Relaxed crystal structures

HgInPSe (R3m), relaxed in r2SCAN+rVV10:
{"group": "R3m", "cell": {"a": 4.213, "c": 21.064}, "sites": [["Hg", "3a", 0, 0, 0], ["In", "3a", 0, 0, 0.4868], ["P", "3a", 0, 0, 0.1171], ["Se", "3a", 0, 0, 0.6111]]}

CdIn4Sb4S (I-4), relaxed in r2SCAN+rVV10:
{"group": "I-4", "cell": {"a": 10.11, "c": 6.389}, "sites": [["Cd", "2a", 0, 0, 0], ["In", "8g", 0.1945, 0.4051, 0.0136], ["Sb", "8g", 0.0997, 0.2038, 0.7534], ["S", "2c", 0, 0.5, 0.25]]}

In2GeS (P-4m2), relaxed in r2SCAN+rVV10:
{"group": "P-4m2", "cell": {"a": 4.404, "c": 5.651}, "sites": [["In", "2g", 0, 0.5, 0.2358], ["Ge", "1a", 0, 0, 0], ["S", "1c", 0.5, 0.5, 0.5]]}

CdIn4P4Se (R3m), relaxed in r2SCAN+rVV10:
{"group": "R3m", "cell": {"a": 4.178, "c": 51.618}, "sites": [["Cd", "3a", 0, 0, 0], ["In", "3a", 0, 0, 0.1957], ["In", "3a", 0, 0, 0.3977], ["In", "3a", 0, 0, 0.5945], ["In", "3a", 0, 0, 0.7967], ["P", "3a", 0, 0, 0.0484], ["P", "3a", 0, 0, 0.2455], ["P", "3a", 0, 0, 0.4475], ["P", "3a", 0, 0, 0.8464], ["Se", "3a", 0, 0, 0.645]]}

CdIn4P4Se (I-4), relaxed in r2SCAN+rVV10:
{"group": "I-4", "cell": {"a": 9.388, "c": 5.93}, "sites": [["Cd", "2a", 0, 0, 0], ["In", "8g", 0.2117, 0.3953, 0.9798], ["P", "8g", 0.1019, 0.1978, 0.7501], ["Se", "2c", 0, 0.5, 0.25]]}
